Relaxed point defects in GaAl2Sb3 (Cc)

Each is one defect in a periodic cell, named by the atoms that it adds and removes. Nearby atoms may have rearranged, and its site needn't be the most stable one. Unless it was free, the lattice is the bulk crystal's, which may come from another functional.

One Ga vacancy (Al16Ga7Sb24, charge -3), relaxed in r2SCAN+rVV10:
47
Lattice="-6.2606 -6.5122 7.087 -6.2606 6.5122 7.087 -8.7764 -6.5122 -7.1001" pbc="T T T"
Sb -8.763 -5.438 -4.722
Ga -9.975 -7.467 -3.566
Al -9.97 -3.377 -3.571
Sb -10.042 -7.608 -0.898
Sb -13.811 -5.42 -0.887
Sb -10.045 -3.245 -0.892
Sb -6.267 -1.099 -0.905
Sb -13.911 -10.092 -0.809
Sb -13.918 -0.75 -0.819
Al -11.393 -9.762 -0.064
Al -14.931 -7.731 -0.093
Al -14.934 -3.111 -0.082
Al -11.395 -1.086 -0.058
Ga -11.295 -5.431 -0.036
Al -7.538 -3.26 0.022
Al -3.73 -0.978 -0.049
Sb -11.289 -9.786 2.635
Sb -15.042 -7.636 2.609
Sb -11.277 -5.427 2.633
Sb -15.059 -3.204 2.617
Sb -11.279 -1.053 2.642
Sb -3.729 -1.093 2.643
Sb -7.516 1.079 2.645
Sb -7.497 -3.27 2.69
Ga -12.546 -7.603 3.508
Al -16.266 -5.424 3.506
Al -12.552 -3.241 3.52
Ga -8.777 -1.098 3.549
Al -12.653 1.094 3.539
Al -4.983 1.088 3.541
Al -8.8 -5.426 3.663
Al -4.975 -3.239 3.661
Sb -16.286 -5.427 6.19
Sb -12.532 -3.239 6.199
Sb -8.739 -1.117 6.21
Sb -12.487 1.091 6.216
Sb -8.736 3.288 6.215
Sb -8.52 -5.426 6.288
Al -9.994 -3.362 7.038
Ga -13.783 -5.431 7.06
Al -13.796 -1.068 7.114
Ga -9.959 1.085 7.084
Sb -9.994 -3.241 9.727
Sb -10.02 1.082 9.741
Sb -13.737 -1.058 9.78
Al -15.036 -3.238 10.63
Ga -11.218 -1.101 10.752

One Al vacancy (Al15Ga8Sb24, charge -3), relaxed in r2SCAN+rVV10:
47
Lattice="-6.2606 -6.5122 7.087 -6.2606 6.5122 7.087 -8.7764 -6.5122 -7.1001" pbc="T T T"
Sb -8.924 -5.093 -4.355
Ga -9.913 -7.457 -3.638
Sb -10.016 -3.269 -1.174
Sb -13.79 -9.775 -0.894
Sb -10.048 -7.552 -0.943
Sb -13.756 -5.434 -0.916
Sb -13.767 -1.069 -0.922
Sb -6.279 -1.107 -0.925
Ga -11.223 -5.31 -0.032
Al -15.011 -3.253 -0.013
Al -7.645 -3.244 -0.008
Al -11.224 -1.205 -0.028
Al -3.77 -1.068 0.003
Ga -14.99 -11.96 0.114
Al -15.009 -7.579 0.097
Sb -11.288 -9.758 2.644
Sb -11.294 -5.446 2.639
Sb -7.508 1.06 2.642
Sb -15.161 -7.929 2.735
Sb -15.075 -3.263 2.656
Sb -7.503 -3.247 2.67
Sb -11.295 -1.063 2.654
Sb -3.715 -1.055 2.673
Ga -12.648 -7.589 3.467
Al -16.203 -5.571 3.456
Al -12.552 -3.262 3.518
Al -4.969 -3.254 3.542
Al -12.65 1.099 3.486
Al -4.964 1.192 3.492
Al -8.793 -5.416 3.568
Ga -8.791 -1.087 3.561
Sb -16.296 -5.466 6.159
Sb -8.729 -5.404 6.235
Sb -12.535 -3.261 6.194
Sb -8.755 -1.109 6.219
Sb -12.532 1.119 6.186
Sb -8.769 3.245 6.205
Al -17.52 -3.25 7.05
Ga -13.798 -5.449 7.056
Al -13.806 -1.068 7.067
Ga -10.029 1.06 7.091
Al -10.054 -3.261 7.209
Sb -13.775 -1.069 9.747
Sb -9.757 -3.238 9.837
Sb -10.005 1.043 9.753
Al -15.04 -3.265 10.613
Ga -11.243 -1.196 10.58

One Al vacancy (Al15Ga8Sb24, charge -2, atomic moments summing to 0.5 μB), relaxed in r2SCAN+rVV10:
47
Lattice="-6.2606 -6.5122 7.087 -6.2606 6.5122 7.087 -8.7764 -6.5122 -7.1001" pbc="T T T"
Sb -8.949 -5.084 -4.338
Ga -9.906 -7.466 -3.644
Sb -10.069 -3.265 -1.143
Sb -6.272 -1.091 -0.951
Sb -13.81 -9.774 -0.906
Sb -10.039 -7.569 -0.949
Sb -13.775 -5.454 -0.891
Sb -13.787 -1.053 -0.904
Al -7.617 -3.244 -0.083
Ga -11.239 -5.354 -0.047
Al -15.003 -3.254 -0.001
Al -11.246 -1.158 -0.036
Al -3.766 -1.073 -0.001
Ga -14.997 -11.942 0.119
Al -15.017 -7.598 0.117
Sb -11.299 -9.757 2.637
Sb -11.28 -5.438 2.632
Sb -7.53 -3.244 2.62
Sb -7.509 1.068 2.643
Sb -15.057 -3.265 2.671
Sb -11.285 -1.068 2.655
Sb -3.713 -1.066 2.672
Sb -15.177 -7.944 2.767
Ga -12.644 -7.578 3.437
Al -16.197 -5.566 3.455
Al -12.529 -3.262 3.535
Al -4.99 -3.254 3.515
Al -12.654 1.096 3.463
Al -4.967 1.158 3.519
Al -8.783 3.247 3.529
Al -8.775 -5.418 3.556
Ga -8.778 -1.085 3.552
Sb -16.289 -5.446 6.155
Sb -8.728 -5.406 6.236
Sb -12.505 -3.266 6.228
Sb -8.752 -1.102 6.222
Sb -12.526 1.104 6.165
Sb -8.763 3.245 6.208
Al -17.532 -3.248 7.043
Ga -13.789 -5.449 7.058
Al -13.795 -1.072 7.07
Ga -10.024 1.069 7.086
Al -10.003 -3.258 7.22
Sb -13.768 -1.08 9.749
Sb -10.004 1.052 9.75
Sb -9.78 -3.242 9.893
Ga -11.238 -1.166 10.602

One interstitial Sb atom (Al16Ga8Sb25, charge +1), relaxed in r2SCAN+rVV10:
49
Lattice="-6.2606 -6.5122 7.087 -6.2606 6.5122 7.087 -8.7764 -6.5122 -7.1001" pbc="T T T"
Sb -8.837 -5.409 -4.431
Ga -10.043 -7.579 -3.537
Al -10.087 -3.241 -3.531
Sb -5.79 -1.381 -1.074
Sb -13.949 -9.688 -0.857
Sb -10.035 -7.582 -0.896
Sb -13.72 -5.46 -0.899
Sb -10.114 -3.184 -0.885
Sb -14.024 -1.138 -0.877
Sb -6.421 -5.303 -0.809
Al -11.472 -9.592 0.024
Ga -11.242 -5.407 -0.025
Al -15.034 -3.383 0.044
Al -11.572 -1.123 0.019
Al -15.084 -7.501 0.095
Al -7.63 -2.994 0.064
Al -3.443 -1.175 0.061
Sb -8.638 0.026 0.508
Sb -11.318 -9.819 2.632
Sb -11.281 -5.409 2.621
Sb -15.055 -3.242 2.701
Sb -7.58 -3.156 2.726
Sb -3.751 -1.107 2.685
Sb -11.321 -1.026 2.691
Sb -15.029 -7.577 2.756
Sb -7.617 1.108 2.923
Ga -12.474 -7.61 3.419
Al -16.35 -5.407 3.511
Al -12.533 -3.231 3.496
Al -5.003 1.071 3.53
Al -8.796 -5.37 3.563
Al -5.076 -3.227 3.593
Al -12.629 1.102 3.616
Ga -8.863 -1.083 3.77
Sb -16.936 -5.339 6.085
Sb -12.373 -3.017 6.141
Sb -8.77 -5.385 6.226
Sb -8.717 3.086 6.255
Sb -8.817 -0.997 6.379
Ga -12.855 -5.487 6.528
Ga -6.301 -5.393 7.113
Ga -10.211 1.108 7.146
Al -9.952 -3.218 7.174
Al -13.852 -1.035 7.155
Sb -10.084 -3.217 9.805
Sb -13.823 -1.053 9.796
Sb -10.114 1.102 9.779
Al -15.123 -3.175 10.704
Ga -11.339 -1.063 10.679

One interstitial Sb atom (Al16Ga8Sb25, charge -1), loosely relaxed in r2SCAN+rVV10:
49
Lattice="-6.2606 -6.5122 7.087 -6.2606 6.5122 7.087 -8.7764 -6.5122 -7.1001" pbc="T T T"
Sb -8.869 -5.356 -4.465
Ga -10.081 -7.572 -3.638
Sb -10.1 -7.579 -0.988
Sb -9.997 -3.284 -0.968
Sb -13.785 -9.786 -0.913
Sb -13.761 -5.358 -0.917
Sb -6.339 -5.345 -0.882
Sb -6.255 -1.037 -0.893
Al -11.36 -1.099 -0.472
Al -11.293 -9.767 -0.026
Ga -11.278 -5.403 -0.041
Al -7.541 -3.172 0.021
Al -3.765 -1.05 -0.017
Al -14.868 -7.563 0.082
Sb -12.526 -1.094 1.792
Sb -11.318 -9.802 2.635
Sb -11.307 -5.362 2.609
Sb -15.196 -3.321 2.636
Sb -3.789 -1.054 2.635
Sb -7.429 1.173 2.638
Sb -14.947 -7.578 2.713
Sb -7.432 -3.264 2.661
Al -16.361 -9.708 3.461
Al -16.379 -5.484 3.515
Al -8.824 -5.356 3.527
Al -4.945 -3.276 3.525
Al -12.627 -3.219 3.463
Al -12.558 1.036 3.516
Al -4.943 1.174 3.516
Al -8.835 3.246 3.527
Ga -12.46 -7.573 3.555
Ga -8.294 -1.035 3.676
Sb -10.802 -1.088 3.997
Sb -20.223 -7.575 5.892
Sb -16.267 -5.405 6.17
Sb -8.795 -5.372 6.179
Sb -12.61 -3.264 6.154
Sb -8.809 3.262 6.179
Sb -8.585 -1.029 6.362
Al -10.058 -3.175 6.999
Al -13.871 -1.05 6.979
Ga -10.057 1.092 7.038
Ga -13.791 -5.413 7.092
Ga -6.294 -5.431 7.058
Al -6.302 3.301 7.068
Sb -13.999 -1.058 9.614
Sb -10.065 -3.145 9.663
Sb -10.067 1.039 9.684
Ga -11.518 -1.054 10.38

One interstitial Sb atom (Al16Ga8Sb25, charge -3), loosely relaxed in r2SCAN+rVV10:
49
Lattice="-6.2606 -6.5122 7.087 -6.2606 6.5122 7.087 -8.7764 -6.5122 -7.1001" pbc="T T T"
Sb -8.782 -5.42 -4.4
Ga -10.068 -7.587 -3.55
Al -9.964 -3.207 -3.477
Sb -9.962 -7.675 -0.891
Sb -13.843 -1.039 -0.874
Sb -6.234 -1.006 -0.92
Sb -13.8 -9.743 -0.838
Sb -13.649 -5.38 -0.779
Sb -6.417 -5.396 -0.808
Sb -9.966 -3.221 -0.835
Al -11.298 -1.036 -0.085
Ga -15.08 -11.898 0.042
Ga -11.115 -5.46 -0.009
Al -14.975 -7.512 0.066
Al -7.48 -3.125 0.072
Al -3.788 -1.051 0.062
Sb -11.391 -1.257 2.535
Sb -11.241 -9.934 2.631
Sb -11.218 -5.531 2.607
Sb -15.194 -3.25 2.56
Sb -14.944 -7.558 2.723
Sb -7.553 -3.181 2.741
Sb -3.81 -1.03 2.733
Sb -7.6 0.933 2.901
Ga -12.381 -7.75 3.541
Al -16.423 -5.43 3.467
Al -12.829 -3.717 3.638
Al -5.05 -3.232 3.601
Al -12.531 0.943 3.58
Al -8.767 3.198 3.614
Al -8.804 -5.333 3.688
Ga -8.986 -1.153 3.736
Al -5.091 1.122 3.694
Sb -11.814 -2.195 5.486
Ga -13.684 -5.153 5.598
Sb -16.32 -5.435 6.091
Sb -8.824 -5.335 6.339
Sb -8.872 3.253 6.257
Sb -8.745 -1.137 6.403
Al -6.323 3.266 7.035
Al -17.545 -3.316 7.068
Ga -10.135 1.054 7.067
Al -13.733 -1.264 7.203
Al -10.228 -3.291 7.318
Sb -12.959 -3.878 7.766
Sb -10.147 1.079 9.717
Sb -13.901 -1.007 9.888
Sb -9.994 -3.217 9.959
Ga -11.381 -1.055 10.679

One interstitial Sb atom (Al16Ga8Sb25, charge -2, atomic moments summing to 0.5 μB), relaxed in r2SCAN+rVV10:
49
Lattice="-6.2606 -6.5122 7.087 -6.2606 6.5122 7.087 -8.7764 -6.5122 -7.1001" pbc="T T T"
Sb -8.775 -5.426 -4.403
Ga -10.064 -7.581 -3.556
Al -9.954 -3.214 -3.48
Sb -9.971 -7.677 -0.901
Sb -13.837 -1.035 -0.869
Sb -6.249 -1.026 -0.948
Sb -13.794 -9.76 -0.846
Sb -13.658 -5.389 -0.772
Sb -9.979 -3.25 -0.84
Al -11.285 -1.052 -0.086
Al -14.976 -7.534 0.049
Ga -11.131 -5.476 -0.005
Al -7.498 -3.153 0.063
Al -3.804 -1.03 0.07
Sb -15.231 -3.261 2.549
Sb -11.376 -1.265 2.546
Sb -11.246 -9.925 2.618
Sb -11.219 -5.535 2.607
Sb -14.96 -7.563 2.704
Sb -7.536 -3.183 2.728
Sb -3.81 -1.022 2.737
Sb -7.589 0.983 2.955
Ga -12.407 -7.747 3.51
Al -16.428 -5.449 3.475
Al -12.849 -3.7 3.563
Al -5.034 -3.233 3.597
Al -12.526 0.948 3.569
Al -8.797 3.233 3.642
Al -8.806 -5.317 3.686
Ga -8.96 -1.151 3.697
Al -5.061 1.134 3.706
Sb -11.916 -2.202 5.503
Ga -13.652 -5.132 5.629
Sb -16.28 -5.44 6.099
Sb -8.835 -5.323 6.337
Sb -12.625 1.088 6.27
Sb -8.875 3.278 6.274
Sb -8.74 -1.132 6.373
Al -6.32 3.267 7.025
Ga -6.309 -5.386 7.14
Al -17.537 -3.321 7.056
Ga -10.094 1.061 7.074
Al -10.213 -3.259 7.32
Al -13.785 -1.272 7.257
Sb -12.945 -3.893 7.816
Sb -10.142 1.072 9.717
Sb -13.893 -1.007 9.918
Sb -9.981 -3.207 9.959
Ga -11.366 -1.056 10.689

Sb in place of one Al atom (Al31Ga16Sb49, charge +2), relaxed in r2SCAN+rVV10:
96
Lattice="-15.037 0 -0.0132 5.0028 0 -14.1805 -7.5185 -13.0245 -0.0066" pbc="T T T"
Ga 1.249 -5.421 -14.182
Sb -6.292 -5.415 -11.559
Sb -17.554 -11.954 -11.547
Sb -10.047 -11.95 -11.548
Sb -13.803 -9.756 -11.537
Sb -6.299 -9.778 -11.543
Sb -10.05 -7.603 -11.533
Sb -2.492 -7.602 -11.534
Sb -13.797 -5.435 -11.549
Sb -10.053 -3.242 -11.533
Sb -2.524 -3.237 -11.521
Sb -6.269 -1.087 -11.528
Sb 1.249 -1.094 -11.521
Ga -7.518 -7.591 -10.75
Al -7.536 -11.959 -10.654
Al -15.037 -11.937 -10.658
Al -11.291 -9.783 -10.651
Al -3.779 -9.765 -10.715
Ga -15.03 -7.591 -10.671
Al -11.283 -5.42 -10.65
Al -3.773 -5.438 -10.717
Al -7.543 -3.247 -10.655
Ga -11.292 -1.081 -10.659
Ga -3.773 -1.075 -10.654
Al -0.008 -3.267 -10.644
Sb -7.72 -7.583 -8.08
Sb -7.53 -11.951 -7.991
Sb -15.04 -11.943 -7.996
Sb -3.696 -9.924 -8.027
Sb -11.31 -9.782 -7.991
Sb -15.025 -7.592 -8.022
Sb -11.298 -5.421 -7.989
Sb -3.671 -5.29 -8.028
Sb -7.546 -3.256 -7.994
Sb -0.021 -3.267 -7.982
Sb -11.286 -1.08 -8.009
Sb -3.768 -1.067 -8.003
Ga -5.066 -12.008 -7.057
Ga -12.538 -11.947 -7.089
Al -16.223 -9.751 -7.072
Al -8.81 -9.824 -7.07
Al -12.519 -7.599 -7.087
Sb -5.035 -7.6 -7.103
Ga -1.179 -5.456 -7.059
Ga -8.813 -5.369 -7.071
Al -12.541 -3.246 -7.087
Al -5.061 -3.192 -7.063
Al -8.779 -1.077 -7.083
Al -1.262 -1.096 -7.077
Sb -20.049 -11.963 -4.438
Sb -12.538 -11.953 -4.445
Sb -16.291 -9.773 -4.425
Sb -8.803 -9.749 -4.423
Sb -12.534 -7.601 -4.432
Sb -16.286 -5.421 -4.44
Sb -8.798 -5.444 -4.437
Sb -12.546 -3.235 -4.431
Sb -5.018 -3.225 -4.417
Sb -8.762 -1.093 -4.429
Sb -1.245 -1.087 -4.422
Sb -4.986 -7.598 -4.253
Al -17.533 -11.954 -3.546
Al -10.026 -11.95 -3.548
Al -13.77 -9.779 -3.549
Al -6.306 -9.834 -3.536
Ga -17.449 -7.592 -3.531
Ga -10.046 -7.592 -3.537
Al -13.763 -5.422 -3.548
Al -6.299 -5.362 -3.535
Al -10.034 -3.253 -3.55
Al -2.504 -3.25 -3.536
Ga -13.794 -1.086 -3.536
Ga -6.273 -1.066 -3.531
Sb -17.535 -11.939 -0.891
Sb -10.02 -11.937 -0.89
Sb -13.8 -9.788 -0.893
Sb -6.274 -9.779 -0.878
Sb -17.555 -7.585 -0.887
Sb -10.037 -7.585 -0.895
Sb -13.783 -5.418 -0.891
Sb -6.254 -5.423 -0.876
Sb -10.038 -3.267 -0.893
Sb -2.518 -3.264 -0.881
Sb -13.791 -1.073 -0.894
Sb -6.272 -1.076 -0.89
Ga -15.037 -11.95 -0.014
Ga -7.525 -11.947 -0.011
Al -18.794 -9.772 -0.017
Al -11.283 -9.767 -0.029
Al -15.02 -7.599 -0.022
Al -7.52 -7.596 -0.021
Ga -11.283 -5.427 -0.032
Al -15.041 -3.247 -0.013
Al -7.528 -3.247 -0.011
Al -11.273 -1.086 -0.01
Al -3.755 -1.084 -0.003

Sb in place of one Ga atom (Al32Ga15Sb49, charge +2), relaxed in r2SCAN+rVV10:
96
Lattice="-15.037 0 -0.0132 5.0028 0 -14.1805 -7.5185 -13.0245 -0.0066" pbc="T T T"
Ga -10.023 -11.948 -14.179
Sb -2.518 -11.944 -14.184
Al -13.711 -9.768 -14.165
Al -6.313 -9.691 -14.161
Al -10.028 -7.596 -14.183
Al -2.554 -7.537 -14.154
Ga -6.276 -5.43 -14.173
Ga 1.24 -5.442 -14.166
Al -10.075 -3.308 -14.163
Al -2.515 -3.25 -14.178
Al 1.213 -1.153 -14.157
Al -6.194 -1.079 -14.155
Sb -10.042 -11.952 -11.539
Sb -6.301 -9.754 -11.513
Sb -13.791 -9.736 -11.519
Sb -10.021 -7.601 -11.526
Sb -2.488 -7.588 -11.507
Sb -13.792 -5.434 -11.54
Sb -6.274 -5.443 -11.534
Sb -10.031 -3.255 -11.515
Sb -2.526 -3.241 -11.522
Sb -6.254 -1.106 -11.509
Sb 1.233 -1.089 -11.508
Sb -17.557 -11.955 -11.349
Al -14.954 -11.938 -10.631
Al -7.533 -11.939 -10.636
Al -11.269 -9.773 -10.642
Al -3.806 -9.704 -10.62
Ga -15.031 -7.577 -10.633
Ga -7.531 -7.579 -10.631
Al -11.281 -5.44 -10.64
Al -3.763 -5.418 -10.634
Al -7.516 -3.276 -10.633
Al -0.017 -3.275 -10.634
Ga -11.331 -1.155 -10.616
Ga -3.75 -1.081 -10.628
Sb -15.037 -11.936 -7.973
Sb -7.52 -11.936 -7.978
Sb -11.297 -9.776 -7.985
Sb -3.771 -9.78 -7.964
Sb -15.046 -7.582 -7.993
Sb -7.53 -7.584 -7.991
Sb -11.272 -5.426 -7.983
Sb -3.754 -5.424 -7.977
Sb -7.532 -3.274 -7.979
Sb -0.018 -3.271 -7.978
Sb -11.286 -1.079 -7.974
Sb -3.776 -1.079 -7.986
Ga -12.524 -11.943 -7.112
Ga -5.022 -11.945 -7.117
Al -16.289 -9.755 -7.108
Al -8.78 -9.759 -7.12
Al -12.529 -7.594 -7.104
Al -5.017 -7.589 -7.102
Ga -8.776 -5.433 -7.103
Ga -1.257 -5.431 -7.098
Al -12.544 -3.263 -7.112
Al -5.018 -3.256 -7.099
Al -8.762 -1.095 -7.101
Al -1.256 -1.09 -7.112
Sb -12.558 -11.951 -4.457
Sb -20.035 -11.949 -4.477
Sb -8.798 -9.733 -4.453
Sb -16.298 -5.44 -4.463
Sb -8.78 -5.432 -4.456
Sb -16.302 -9.751 -4.447
Sb -12.535 -7.601 -4.443
Sb -5.003 -7.592 -4.432
Sb -12.539 -3.258 -4.445
Sb -5.035 -3.245 -4.438
Sb -8.767 -1.092 -4.439
Sb -1.266 -1.11 -4.444
Ga -13.792 -1.073 -3.658
Al -17.521 -11.939 -3.573
Al -10.017 -11.937 -3.645
Al -13.789 -9.769 -3.562
Al -6.276 -9.782 -3.639
Ga -17.54 -7.592 -3.575
Ga -10.04 -7.571 -3.575
Al -13.79 -5.432 -3.561
Al -6.27 -5.426 -3.555
Al -10.024 -3.26 -3.561
Al -2.523 -3.282 -3.559
Ga -6.269 -1.087 -3.561
Sb -10.205 -11.932 -0.961
Sb -6.183 -9.634 -0.953
Sb -13.699 -1.219 -0.981
Sb -17.517 -11.938 -0.91
Sb -13.811 -9.784 -0.902
Sb -17.547 -7.574 -0.925
Sb -10.038 -7.573 -0.925
Sb -13.768 -5.429 -0.898
Sb -6.252 -5.417 -0.892
Sb -10.036 -3.28 -0.899
Sb -2.525 -3.286 -0.898
Sb -6.286 -1.072 -0.913

One interstitial Al atom (Al33Ga16Sb48, charge +3), relaxed in r2SCAN+rVV10:
97
Lattice="-15.037 0 -0.0132 5.0028 0 -14.1805 -7.5185 -13.0245 -0.0066" pbc="T T T"
Ga -10.016 -11.931 -14.189
Al -6.276 -9.774 -14.185
Al -2.49 -7.611 -14.185
Ga 1.26 -5.46 -14.18
Al -2.511 -3.26 -14.179
Al 1.268 -1.07 -14.182
Sb -17.554 -11.939 -11.563
Sb -13.801 -5.444 -11.552
Sb -10.032 -11.952 -11.548
Sb -13.798 -9.756 -11.543
Sb -6.282 -9.761 -11.529
Sb -10.027 -7.612 -11.541
Sb -2.499 -7.604 -11.528
Sb -6.262 -5.458 -11.539
Sb -10.076 -3.242 -11.534
Sb -2.511 -3.246 -11.527
Sb -6.247 -1.067 -11.532
Sb 1.251 -1.089 -11.525
Al -7.529 -3.259 -10.828
Al -15.047 -11.929 -10.674
Al -7.519 -11.943 -10.658
Al -11.286 -9.782 -10.669
Al -3.767 -9.772 -10.661
Ga -15.04 -7.598 -10.671
Ga -7.536 -7.604 -10.676
Al -11.282 -5.448 -10.674
Al -3.741 -5.428 -10.662
Al 0.004 -3.266 -10.655
Ga -11.285 -1.054 -10.68
Ga -3.746 -1.087 -10.669
Sb -15.014 -11.919 -8.008
Sb -7.511 -11.936 -7.997
Sb -11.285 -9.784 -8.008
Sb -3.766 -9.787 -8.001
Sb -15.046 -7.59 -8.024
Sb -7.5 -7.611 -8.022
Sb -3.742 -5.452 -7.998
Sb -11.312 -5.42 -8.007
Sb -7.527 -3.27 -8.046
Sb -0.019 -3.27 -7.997
Sb -11.315 -1.082 -8.028
Sb -3.751 -1.05 -8.018
Ga -8.821 -5.512 -7.165
Al -4.935 -3.25 -7.159
Al -8.809 -1.026 -7.162
Ga -12.524 -11.939 -7.133
Ga -5.012 -11.937 -7.131
Al -16.297 -9.757 -7.13
Al -8.779 -9.77 -7.125
Al -12.532 -7.617 -7.132
Al -4.995 -7.614 -7.112
Ga -1.241 -5.433 -7.127
Al -12.551 -3.247 -7.122
Al -1.235 -1.088 -7.117
Al -7.529 -3.283 -5.326
Sb -20.082 -11.964 -4.495
Sb -12.513 -11.924 -4.488
Sb -8.755 -9.78 -4.464
Sb -16.287 -9.749 -4.47
Sb -12.557 -7.598 -4.471
Sb -4.986 -7.626 -4.456
Sb -16.286 -5.47 -4.489
Sb -12.57 -3.241 -4.466
Sb -1.238 -1.077 -4.456
Sb -8.812 -5.496 -4.43
Sb -4.963 -3.24 -4.419
Sb -8.785 -1.056 -4.422
Al -10.012 -11.946 -3.541
Al -17.626 -11.811 -3.512
Al -13.787 -9.784 -3.546
Al -6.253 -9.777 -3.539
Ga -10.134 -7.786 -3.469
Ga -17.539 -7.6 -3.543
Al -6.225 -5.492 -3.508
Al -13.779 -5.424 -3.547
Al -10.1 -3.273 -3.512
Al -2.336 -3.276 -3.497
Ga -13.784 -1.085 -3.54
Ga -6.214 -1.004 -3.483
Sb -17.519 -11.953 -0.879
Sb -10.006 -11.928 -0.892
Sb -13.784 -9.779 -0.897
Sb -6.266 -9.788 -0.891
Sb -17.542 -7.602 -0.91
Sb -10.024 -7.574 -0.857
Sb -13.785 -5.426 -0.895
Sb -6.249 -5.423 -0.866
Sb -10.026 -3.271 -0.87
Sb -2.532 -3.276 -0.864
Sb -13.796 -1.072 -0.905
Sb -6.268 -1.081 -0.858
Ga -7.513 -11.941 -0.01
Al -18.795 -9.768 -0.019
Al -15.028 -7.604 -0.019
Ga -11.3 -5.42 -0.012
Al -15.03 -3.251 -0.025
Al -11.286 -1.091 -0.021

Ga in place of one Sb atom (Al32Ga17Sb47, charge -2), relaxed in r2SCAN+rVV10:
96
Lattice="-15.037 0 -0.0132 5.0028 0 -14.1805 -7.5185 -13.0245 -0.0066" pbc="T T T"
Al -13.818 -9.757 -14.189
Al -6.259 -9.793 -14.177
Al -2.487 -7.618 -14.177
Al -10.009 -3.236 -14.176
Al -2.512 -3.247 -14.185
Al -6.298 -1.092 -14.18
Al 1.262 -1.056 -14.164
Ga -2.501 -11.945 -13.917
Ga -17.537 -11.905 -11.516
Sb -10.029 -11.948 -11.54
Sb -13.813 -9.789 -11.525
Sb -6.245 -9.75 -11.511
Sb -10.03 -7.606 -11.529
Sb -2.53 -7.616 -11.512
Sb -13.794 -5.44 -11.545
Sb -6.276 -5.434 -11.537
Sb -10.069 -3.21 -11.516
Sb -2.517 -3.235 -11.522
Sb -6.28 -1.057 -11.514
Sb 1.304 -1.095 -11.5
Al -15.22 -11.94 -10.729
Al -7.497 -11.947 -10.671
Al -3.675 -9.919 -10.71
Al -11.301 -9.776 -10.662
Ga -15.052 -7.609 -10.684
Ga -7.521 -7.605 -10.667
Al -11.266 -5.414 -10.669
Al -3.749 -5.428 -10.659
Al -7.541 -3.25 -10.677
Al 0.006 -3.245 -10.658
Ga -3.78 -1.078 -10.657
Ga -11.155 -0.865 -10.749
Sb -11.296 -1.084 -8.059
Sb -15.035 -11.937 -8.042
Sb -7.501 -11.937 -7.993
Sb -11.293 -9.788 -7.99
Sb -3.785 -9.774 -8.019
Sb -15.056 -7.601 -8.017
Sb -7.526 -7.585 -8.004
Sb -11.279 -5.426 -7.995
Sb -3.76 -5.421 -7.987
Sb -7.543 -3.256 -7.997
Sb -0.009 -3.268 -7.984
Sb -3.771 -1.068 -7.996
Ga -4.985 -11.955 -7.109
Ga -12.565 -11.946 -7.104
Al -16.312 -9.787 -7.13
Al -8.771 -9.767 -7.106
Al -12.537 -7.601 -7.115
Al -5.003 -7.608 -7.101
Ga -8.773 -5.429 -7.109
Ga -1.253 -5.436 -7.105
Al -12.52 -3.234 -7.113
Al -5.024 -3.246 -7.108
Al -8.795 -1.062 -7.122
Al -1.249 -1.081 -7.098
Sb -20.062 -11.949 -4.465
Sb -12.525 -11.949 -4.451
Sb -16.304 -9.758 -4.457
Sb -16.296 -5.434 -4.46
Sb -8.779 -5.437 -4.452
Sb -8.777 -9.76 -4.438
Sb -12.526 -7.609 -4.445
Sb -5.01 -7.596 -4.435
Sb -12.545 -3.247 -4.447
Sb -5.021 -3.235 -4.438
Sb -8.768 -1.085 -4.45
Sb -1.238 -1.083 -4.43
Al -17.545 -11.94 -3.558
Al -13.79 -9.782 -3.557
Ga -17.543 -7.593 -3.562
Al -13.776 -5.431 -3.556
Al -10.028 -3.258 -3.556
Al -10.018 -11.94 -3.521
Al -6.259 -9.771 -3.529
Ga -10.022 -7.597 -3.549
Al -6.259 -5.422 -3.549
Al -2.502 -3.254 -3.542
Ga -13.774 -1.083 -3.531
Ga -6.27 -1.072 -3.548
Sb -17.55 -11.938 -0.893
Sb -9.954 -11.937 -0.872
Sb -13.783 -9.783 -0.892
Sb -6.297 -9.822 -0.879
Sb -17.549 -7.589 -0.911
Sb -10.021 -7.599 -0.896
Sb -13.776 -5.426 -0.894
Sb -6.259 -5.424 -0.887
Sb -10.032 -3.263 -0.892
Sb -2.504 -3.254 -0.878
Sb -6.26 -1.071 -0.897
Sb -13.817 -1.035 -0.893
Ga -15.044 -11.944 -0.014
Al -15.03 -7.601 -0.012
Ga -11.269 -5.438 -0.012
Ga -3.75 -5.423 -0.006
